Relaxed structures: Pm-3m HoRh(100) on Fm-3m TaN(100)

4 cells of HoRh(100) on 5 of TaN(100), with [001] along [01-3]; the film is strained by +2.8% and +2.8% in the plane and −2.5% along its normal. The learned potential PET-MAD placed the film on the substrate, for up to three pairs of terminations. DFT then relaxed up to 6 Å on each side of the interface, with the rest of the substrate held and the rest of the film rigid, and the same atoms of each slab alone.

The strained slab of Pm-3m HoRh(100) alone (16 Ho and 16 Rh atoms), relaxed in r2SCAN+rVV10:
32
Lattice="3.1032 6.2063 0 -6.2063 3.1032 0 0 0 25.6" pbc="T T F"
Rh -1.003 0.72 7.457
Rh -4.107 2.271 7.457
Rh 0.548 3.823 7.457
Rh -2.555 5.374 7.457
Ho -1.779 3.047 8.493
Ho -4.882 4.599 8.493
Ho -0.228 6.15 8.493
Ho -3.331 7.702 8.493
Rh -1.003 0.72 10.304
Rh -4.106 2.271 10.304
Rh 0.548 3.823 10.304
Rh -2.555 5.374 10.304
Ho -1.779 3.047 11.788
Ho -4.882 4.599 11.788
Ho -0.227 6.151 11.788
Ho -3.33 7.702 11.788
Rh -1.003 0.72 13.433
Rh -4.106 2.272 13.433
Rh 0.549 3.823 13.433
Rh -2.554 5.375 13.433
Ho -1.775 3.049 15.102
Ho -4.878 4.6 15.102
Ho -0.224 6.152 15.102
Ho -3.327 7.703 15.102
Rh -1.005 0.716 16.859
Rh -4.108 2.267 16.859
Rh 0.547 3.819 16.859
Rh -2.556 5.37 16.859
Ho -1.777 3.042 18.384
Ho -4.88 4.593 18.384
Ho -0.226 6.145 18.384
Ho -3.329 7.697 18.384

The interface (16 Ho, 30 N, 16 Rh and 30 Ta atoms), relaxed in r2SCAN+rVV10:
92
Lattice="3.1032 6.2063 0 -6.2063 3.1032 0 0 0 38.4" pbc="T T F"
N -3.381 3.003 6.586
N -0.277 3.003 6.586
N -3.381 6.106 6.586
N -0.277 6.106 6.586
N 2.826 6.106 6.586
Ta -1.831 1.448 6.947
Ta -4.934 4.551 6.947
Ta -1.831 4.551 6.947
Ta 1.272 4.551 6.947
Ta -1.831 7.654 6.947
Ta -3.341 3.025 8.873
Ta -0.238 3.025 8.873
Ta -3.341 6.128 8.873
Ta -0.238 6.128 8.873
Ta 2.865 6.128 8.873
N -1.789 1.476 9.124
N -4.892 4.58 9.124
N -1.789 4.58 9.124
N 1.314 4.58 9.124
N -1.789 7.683 9.124
N -3.404 3.011 11.127
N -0.301 3.011 11.127
N -3.404 6.114 11.127
N -0.301 6.114 11.127
N 2.802 6.114 11.127
Ta -1.844 1.462 11.339
Ta -4.947 4.565 11.339
Ta -1.844 4.565 11.339
Ta 1.259 4.565 11.339
Ta -1.844 7.668 11.339
Ta 0.025 0.086 13.321
Ta -3.08 3.205 13.316
Ta 0.019 3.203 13.315
Ta -3.083 6.304 13.327
Ta 0.015 6.308 13.323
N -1.544 1.641 13.601
N -4.656 4.742 13.666
N -1.551 4.743 13.678
N 1.545 4.738 13.678
N -1.553 7.847 13.681
N -0.109 0.058 15.589
N -3.135 3.143 15.581
N -0.071 3.102 15.601
N -3.172 6.249 15.619
N -0.065 6.283 15.582
Ta -1.648 1.584 15.799
Ta -4.722 4.665 15.873
Ta -1.604 4.693 15.882
Ta 1.458 4.692 15.884
Ta -1.638 7.816 15.884
N -1.596 1.595 17.899
Ta -3.255 3.192 17.855
Ta -0.002 3.257 17.851
Ta -3.145 6.242 17.893
Ta -0.114 6.161 17.858
Ta -3.06 9.279 17.856
N -1.649 4.643 18.227
N -4.773 4.745 18.191
N 1.542 4.751 18.215
N -1.551 7.755 18.226
Ho 0.907 1.815 20.517
Ho -1.846 4.096 20.538
Ho 1.724 5.289 20.535
Ho -1.015 7.565 20.547
Rh -3.174 6.251 22.197
Rh -1.621 1.595 22.279
Rh -4.735 3.147 22.443
Rh -0.073 4.717 22.441
Ho 0.7 2.383 23.887
Ho -2.411 3.929 23.896
Ho 2.255 5.478 23.901
Ho -0.854 7.026 23.904
Rh -1.629 1.6 25.55
Rh -4.732 3.151 25.55
Rh -0.077 4.703 25.55
Rh -3.18 6.255 25.55
Ho 0.699 2.376 27.195
Ho -2.405 3.927 27.195
Ho 2.25 5.479 27.195
Ho -0.853 7.03 27.195
Rh -1.63 1.598 28.799
Rh -4.734 3.15 28.799
Rh -0.079 4.701 28.799
Rh -3.182 6.253 28.799
Ho 0.695 2.368 30.555
Ho -2.408 3.92 30.555
Ho 2.247 5.472 30.555
Ho -0.856 7.023 30.555
Rh -1.633 1.591 31.767
Rh -4.737 3.143 31.767
Rh -0.082 4.694 31.767
Rh -3.185 6.246 31.767

The strained slab of Pm-3m HoRh(100) alone (16 Ho and 16 Rh atoms), relaxed in r2SCAN+rVV10:
32
Lattice="3.1032 6.2063 0 -6.2063 3.1032 0 0 0 25.6" pbc="T T F"
Ho 0.565 2.317 7.249
Ho -2.538 3.868 7.249
Ho 2.116 5.42 7.249
Ho -0.987 6.972 7.249
Rh -1.763 1.541 8.72
Rh -4.867 3.093 8.72
Rh -0.212 4.644 8.72
Rh -3.315 6.196 8.72
Ho 0.564 2.318 10.539
Ho -2.539 3.869 10.539
Ho 2.116 5.421 10.539
Ho -0.987 6.973 10.539
Rh -1.764 1.542 12.162
Rh -4.867 3.094 12.162
Rh -0.212 4.645 12.162
Rh -3.315 6.197 12.162
Ho 0.563 2.318 13.807
Ho -2.54 3.87 13.807
Ho 2.115 5.421 13.807
Ho -0.988 6.973 13.807
Rh -1.766 1.54 15.412
Rh -4.869 3.092 15.412
Rh -0.214 4.644 15.412
Rh -3.317 6.195 15.412
Ho 0.56 2.311 17.167
Ho -2.543 3.862 17.167
Ho 2.112 5.414 17.167
Ho -0.991 6.965 17.167
Rh -1.769 1.533 18.38
Rh -4.872 3.085 18.38
Rh -0.217 4.637 18.38
Rh -3.32 6.188 18.38
